Relaxed structures: amorphous Al55Y31Si14 oxide

A learned potential made each cell by melting and quenching, and set its density. DFT then relaxed only the atoms.

A cell of the glass (Al18O50Si4Y10), relaxed in r2SCAN:
82
Lattice="10.1166 0 0 0 10.1166 0 0 0 10.1166" pbc="T T T"
O 3.571 1.288 0.066
O 2.869 8.781 0.114
Y 0.372 4.58 0.232
O 7.331 7.975 0.304
Al 1.452 7.882 0.628
O 6.681 3.868 0.738
Al 5.117 4.666 0.748
O 9.944 8.672 0.772
Al 6.75 9.55 0.882
O 5.069 6.401 0.972
O 1.854 3.155 1.222
O 8.894 2.804 1.261
Y 9.645 0.704 1.446
O 8.992 5.483 1.694
Y 3.669 0.402 2.019
Al 7.952 4.127 1.966
O 5.327 9.022 2.131
O 1.499 6.976 2.16
O 4.514 3.887 2.258
Al 5.116 7.288 2.428
Y 8.762 7.554 2.43
O 7.767 9.696 2.387
O 1.553 9.974 2.429
Al 2.811 3.432 2.672
O 5.795 1.299 2.816
O 6.617 7.025 3.221
Si 2.241 6.393 3.445
O 3.234 1.983 3.52
Al 5.569 2.903 3.465
O 7.144 3.903 3.517
O 2.129 4.779 3.536
O 3.77 7 3.536
Al 6.251 9.857 3.56
Si 0.983 9.803 3.93
O 9.951 8.647 4.037
O 0.008 1.03 4.12
O 4.788 9.619 4.848
O 1.656 6.814 4.905
Al 6.866 7.21 4.922
O 9.533 3.69 5.048
Al 8.001 4.476 4.993
O 8.254 6.203 5.004
O 7.189 9.053 4.958
O 2.04 9.708 5.145
O 5.431 2.758 5.183
Al 0.235 2.209 5.419
Y 3.516 1.479 5.767
O 1.782 2.855 5.834
Y 3.417 7.843 5.812
Y 1.123 4.97 5.991
Y 9.106 9.433 6.019
O 5.634 7.343 6.122
Al 5.825 9.237 6.389
O 7.327 4.095 6.651
O 9.834 1.234 6.799
Al 5.939 2.74 6.914
O 5.681 0.849 6.951
O 3.012 5.575 7.074
O 4.263 3.166 7.364
O 9.602 5.598 7.368
O 7.325 9.168 7.622
O 4.311 8.747 7.673
Si 8.231 4.88 7.841
O 0.137 8.997 7.816
O 2.531 0.658 7.885
Al 0.783 0.513 8.063
Si 3.469 4.377 8.077
Al 6.641 0.531 8.524
O 6.699 2.334 8.505
O 7.349 6.077 8.48
O 2.12 3.721 8.794
O 8.766 3.849 9
Y 5.612 7.293 9.038
Y 9.07 7.628 9.015
Al 3.667 9.881 9.031
O 4.471 4.931 9.238
O 0.644 1.318 9.646
O 5.495 9.758 9.644
O 0.806 6.57 9.724
Al 2.176 2.229 9.79
Al 7.718 2.667 9.908
O 7.744 0.76 10.075

A cell of the glass (Al17O49Si5Y9), relaxed in r2SCAN:
80
Lattice="10.0411 0 0 0 10.0411 0 0 0 10.0411" pbc="T T T"
Al 0.353 4.536 0.1
O 2.013 0.918 0.172
O 4.922 7.298 0.386
O 2.433 8.393 0.372
Al 2.482 6.59 0.599
O 9.139 1.395 0.713
O 8.759 4.504 0.727
O 0.661 6.231 0.688
Y 6.691 3.712 0.893
O 4.062 3.017 0.978
O 1.347 3.351 0.969
O 6.781 10.011 0.952
Al 6.605 7.28 1.23
Al 0.772 1.509 1.412
O 8.333 7.934 1.438
Y 4.34 9.269 1.638
Al 8.518 9.866 1.674
O 6.757 5.649 1.985
O 3.096 5.729 2.009
Al 2.976 3.958 2.067
O 0.239 9.796 2.104
Y 9.146 6.149 2.445
O 5.846 8.03 2.757
O 6.712 2.631 2.916
O 1.603 1.638 3.01
O 2.835 9.152 3.112
Al 1.09 8.936 3.365
O 4.506 1.025 3.522
O 4.439 3.775 3.518
O 0.691 7.234 3.49
O 7.937 9.957 3.452
O 1.825 4.07 3.601
Si 5.332 2.417 3.791
Y 5.64 5.668 3.905
Al 7.055 8.537 3.942
Si 1.438 2.635 4.249
O 7.85 6.964 4.206
Al 3.086 0.304 4.465
Y 2.026 6.003 4.68
Y 8.084 1.682 4.874
O 0.002 2.738 4.986
O 4.121 6.699 5.005
O 1.29 9.613 5.023
O 2.546 1.992 5.336
O 5.927 2.364 5.337
O 9.625 5.279 5.647
O 6.316 8.692 5.577
Al 8.167 6.213 5.805
O 3.654 9.299 5.85
O 6.675 5.225 5.861
Al 4.742 7.943 6.086
O 8.493 0.297 6.467
O 2.083 4.438 6.514
Al 2.005 8.897 6.473
Al 9.869 3.849 6.691
O 1.739 7.164 6.694
Al 7.477 8.992 6.909
Al 2.365 2.723 7.001
O 8.259 3.073 7.046
O 8.342 7.463 7.074
Y 6.099 3.57 7.263
O 0.722 2.497 7.631
Al 1.832 5.719 7.729
O 5.069 7.316 7.676
O 2.142 9.708 7.983
O 3.7 2.562 8.082
Y 9.005 1.35 8.39
O 0.21 5.092 8.367
O 6.924 9.706 8.415
O 5.683 4.938 8.995
Si 5.514 6.573 9.026
O 2.81 5.844 9.111
O 6.731 2.105 9.214
Y 9.158 7.194 9.184
O 0.036 9.204 9.292
O 7.065 6.977 9.498
Si 1.642 9.48 9.483
Si 6.255 0.566 9.576
Al 3.528 1.968 9.726
O 4.637 0.542 9.79

A cell of the glass (Al16O47Si4Y10), relaxed in r2SCAN:
77
Lattice="9.9387 0 0 0 9.9387 0 0 0 9.9387" pbc="T T T"
Al 5.137 0.237 0.049
O 4.536 1.792 0.336
O 8.307 4.997 0.409
O 9.023 7.831 0.5
Y 8.964 2.717 0.592
Al 9.66 6.097 0.588
O 4.109 8.857 0.666
O 6.801 9.75 0.677
Al 6.663 5.538 0.752
O 3.728 6.139 1.095
O 1.038 3.939 1.168
Al 5.373 2.961 1.26
O 1.366 8.858 1.377
O 6.971 2.34 1.772
Al 2.976 9.126 1.993
Al 7.193 0.627 2.215
O 4.155 3.635 2.314
O 6.255 5.64 2.432
O 0.039 6.018 2.356
Si 0.712 4.548 2.691
O 8.853 0.526 2.793
O 3.327 0.636 2.914
Y 9.74 8.346 3.034
Y 4.096 5.733 3.236
O 9.918 3.229 3.29
O 7.745 7.848 3.35
O 3.14 7.916 3.308
O 6.019 9.885 3.303
O 2.062 4.798 3.542
Y 2.74 2.652 3.689
Al 7.097 6.291 3.825
Al 4.599 0.369 4.288
Al 6.791 8.835 4.647
O 8.025 5.223 4.739
Y 9.219 1.691 4.768
Si 2.575 8.224 4.832
O 0.976 8.408 4.85
O 4.443 2.041 4.898
O 5.92 7.223 4.879
O 4.975 4.646 5.072
O 3.234 9.606 5.336
O 7.337 2.365 5.418
Al 5.74 3.13 5.499
O 8.27 9.436 5.476
O 1.492 2.543 5.734
O 3.025 6.932 5.705
O 5.687 9.844 5.724
Al 8.47 5.466 6.367
O 0.089 4.651 6.64
Y 5.011 6.191 6.595
O 9.214 7.013 6.664
Al 9.23 8.757 6.921
O 9.648 0.736 7.003
Y 3.925 0.983 7.044
Si 1.219 3.559 6.976
Y 7.127 0.818 7.227
O 5.446 2.771 7.259
Y 1.409 6.566 7.337
O 6.993 5.094 7.382
O 2.504 4.389 7.523
O 0.722 8.535 8.145
O 7.915 8.9 8.145
O 2.235 0.816 8.251
Si 0.685 1.153 8.251
O 0.615 2.803 8.336
O 5.311 9.898 8.314
Al 6.531 3.675 8.354
O 3.781 6.624 8.409
O 7.697 2.472 8.789
O 1.063 6.036 9.446
O 9.923 0.715 9.69
Al 7.456 8.38 9.707
Y 2.746 4.653 9.802
Al 0.45 8.916 9.828
O 5.721 4.237 9.896
O 6.239 7.083 9.889
Al 4.407 7.257 9.895

A cell of the glass (Al18O50Si4Y10), relaxed in r2SCAN:
82
Lattice="10.1166 0 0 0 10.1166 0 0 0 10.1166" pbc="T T T"
O 2.834 4.619 0.107
O 4.67 0.062 0.193
O 10.06 7.222 0.439
O 9.243 4.772 0.616
Al 8.53 8.178 0.792
Al 0.298 0.608 0.917
O 9.794 2.252 0.937
O 7.29 9.481 0.873
O 2.962 7.972 0.971
O 2.058 0.763 1.224
O 4.212 2.581 1.212
Al 3.343 9.657 1.176
O 6.889 3.297 1.308
Si 3.429 3.978 1.533
Al 4.287 6.886 1.458
O 9.639 9.438 1.731
Al 8.621 3.255 1.82
Al 9.67 6.064 1.838
O 4.335 5.191 2.161
O 2.173 3.437 2.444
O 8.321 7.174 2.397
Y 5.806 1.453 2.513
O 5.466 7.534 2.605
O 3.956 0.017 2.762
Al 2.701 1.592 2.844
Y 6.727 5.689 2.898
O 0.961 6.202 2.872
O 8.911 4.591 2.995
O 8.094 1.95 3.204
Y 8.457 9.216 3.484
Al 4.751 8.768 3.78
O 1.409 1.075 3.858
O 3.238 7.744 3.916
O 6.301 9.911 3.887
O 4.141 2.245 3.954
Al 1.562 7.384 4.036
Y 0.714 4.485 4.275
O 0.341 8.536 4.508
Si 8.355 1.992 4.837
O 6.794 5.783 5.022
O 9.746 2.741 5.226
O 8.658 0.454 5.328
Al 1.033 1.639 5.403
O 1.853 6.127 5.399
Si 3.856 2.751 5.5
O 7.054 2.47 5.637
O 5.011 8.482 5.557
O 2.217 2.93 5.664
O 4.471 4.241 5.719
O 9.589 5.673 5.75
Y 3.987 6.537 5.844
O 8.16 8.306 5.793
Al 8.107 6.567 5.941
Al 9.854 9.005 6.088
Y 6.386 9.944 6.204
O 4.436 1.686 6.616
O 0.734 0.419 6.701
Y 6.433 4.284 6.839
Al 0.812 6.157 6.915
O 0.456 7.887 7.285
O 5.201 6.102 7.601
O 7.665 6.232 7.596
O 2.616 6.199 7.96
Si 1.295 0.541 8.26
O 6.291 8.864 8.282
O 0.134 5.306 8.37
O 1.712 2.096 8.537
O 2.624 9.78 8.517
Al 6.31 7.091 8.67
Y 4.002 1.651 8.848
O 4.974 3.786 8.838
O 7.684 3.999 8.753
Al 4.042 5.415 8.874
O 6.342 1.503 9.096
Al 8.581 5.548 9.089
Y 1.565 7.791 9.262
O 0.21 10.104 9.328
Al 6.492 3.169 9.684
Y 0.82 3.737 9.724
Al 6.292 9.938 9.679
O 7.625 6.91 9.909
O 4.945 6.554 9.961

A cell of the glass (Al17O49Si5Y9), relaxed in r2SCAN:
80
Lattice="10.0411 0 0 0 10.0411 0 0 0 10.0411" pbc="T T T"
O 7.395 7.864 0.009
Al 0.716 4.902 0.132
Si 4.903 3.415 0.353
O 4.306 4.924 0.386
O 6.114 0.323 0.588
Y 7.852 1.696 0.586
Y 7.715 5.451 0.656
O 6.483 3.537 0.773
Y 9.848 8.619 0.772
Al 4.257 0.476 0.852
Al 4.335 6.581 0.974
O 9.949 6.292 1.073
O 4.079 2.287 1.234
Al 6.316 8.717 1.287
O 2.455 0.161 1.507
Y 1.569 2.277 1.649
O 1.706 4.568 1.552
O 9.496 3.08 1.822
O 4.605 8.999 1.896
O 5.987 6.755 1.967
O 2.982 6.924 2.047
O 7.998 8.996 2.094
Al 1.316 6.2 2.317
Al 2.868 8.733 2.474
O 0.986 8.065 2.687
O 7.888 5.071 2.936
O 7.25 1.166 3.106
Al 9.342 4.108 3.252
O 9.791 0.461 3.413
Si 8.233 9.977 3.383
Al 6.513 5.95 3.552
O 0.529 5.395 3.812
O 1.732 2.292 4.038
O 5.38 4.726 4.069
O 2.888 9.176 4.269
Y 6.554 2.702 4.469
O 9.046 2.967 4.559
Al 0.193 1.683 4.687
O 8.292 8.951 4.674
Y 0.668 8.729 4.788
O 5.542 8.949 4.865
O 3.79 6.98 5.081
O 4.598 2.203 5.286
Al 2.917 2.63 5.3
Al 4.262 5.356 5.256
O 6.896 6.513 5.318
Si 4.038 8.556 5.272
O 2.751 4.476 5.411
Al 1.149 5.347 5.468
Al 6.954 8.32 5.622
O 0.604 0.505 5.966
O 7.05 1.288 6.099
O 1.009 6.997 6.18
O 7.315 3.756 6.61
O 0.58 4.412 6.757
Al 6.609 5.35 6.805
O 3.876 9.075 6.831
O 4.877 5.148 6.878
O 2.68 2.2 7.019
Si 7.705 2.248 7.214
O 7.096 8.546 7.339
Y 4.915 1.289 7.422
O 9.297 2.16 7.554
Y 3.046 4.276 8.048
Al 0.901 7.176 7.958
Y 1.166 0.87 8.131
Al 9.985 3.652 8.114
O 7.234 6.072 8.263
Si 7.719 7.611 8.472
O 9.352 7.69 8.515
O 1.723 8.648 8.507
O 6.95 1.861 8.566
Al 3.51 8.689 8.572
O 4.607 2.999 8.841
O 1.581 5.84 8.875
O 3.757 0.304 9.131
O 1.309 3.156 9.241
O 9.156 4.458 9.395
O 4.335 7.542 9.551
O 9.808 0.597 10.035

A cell of the glass (Al18O50Si4Y10), relaxed in r2SCAN:
82
Lattice="10.1166 0 0 0 10.1166 0 0 0 10.1166" pbc="T T T"
Y 2.349 8.826 0.086
Al 0.347 3.397 0.169
O 9.435 5 0.187
Al 8.121 8.358 0.15
O 4.079 0.09 0.35
Al 3.497 4.087 0.366
O 5.429 2.667 0.458
O 1.712 4.47 0.578
Al 0.681 6.213 0.647
Y 7.514 2.126 0.83
O 4.046 7.47 0.842
O 6.569 7.654 0.782
O 7.827 9.962 0.88
O 9.29 7.39 1.054
O 9.695 2.569 1.529
Y 7.547 5.783 1.745
O 4.387 4.945 1.783
Y 5.389 9.219 1.808
O 3.485 2.486 1.955
O 1.674 6.952 1.988
Y 9.798 9.833 2.107
O 7.016 3.76 2.277
Al 5.202 3.261 2.392
Al 3.456 6.493 2.366
O 1.656 0.494 2.513
O 6.167 1.229 2.75
Si 2.711 1.589 3.057
O 3.993 8.075 3.291
O 8.687 1.097 3.608
O 7.464 6.577 3.707
O 7.046 9.15 3.678
Y 9.795 3.004 3.826
O 9.549 8.277 3.812
Si 7.148 0.686 3.93
O 3.756 0.739 4.044
O 1.931 2.75 4.013
O 2.885 5.64 3.956
O 4.735 3.353 4.154
Si 8.023 7.942 4.287
Y 1.159 6.951 4.417
Al 3.176 4.035 4.573
Al 3.704 9.18 4.59
O 0.052 5.022 4.703
O 2.125 9.036 5.406
O 6.748 0.933 5.475
O 7.957 8.042 5.925
Y 4.758 1.871 6.013
O 4.758 9.038 5.993
O 9.056 3.086 6.148
O 3.366 3.696 6.378
Al 9.798 4.67 6.412
O 0.475 6.943 6.623
O 2.438 1.317 6.786
Si 1.865 9.897 6.803
O 3.225 6.538 6.886
O 6.248 3.304 6.967
Al 8.984 7.365 7.207
O 0.338 9.897 7.218
Al 7.817 2.534 7.346
Al 4.003 8.063 7.257
Y 6.711 9.52 7.338
Y 4.936 4.965 7.426
O 8.609 5.6 7.446
O 1.152 4.5 7.479
Al 2.091 2.884 7.732
Al 1.7 6.215 7.725
O 8.224 0.916 8.033
O 2.737 9.08 7.967
O 5.28 0.908 8.067
O 5.346 7.619 8.271
O 8.261 8.233 8.534
Al 9.907 0.671 8.63
O 0.667 2.281 8.863
O 8.134 3.215 8.994
Al 8.164 4.932 9.017
O 3.313 2.82 9.068
O 4.111 5.338 9.311
O 1.391 6.913 9.294
Al 4.507 1.54 9.531
O 6.69 5.544 9.625
Al 5.274 6.699 9.856
O 0.341 9.866 10.058
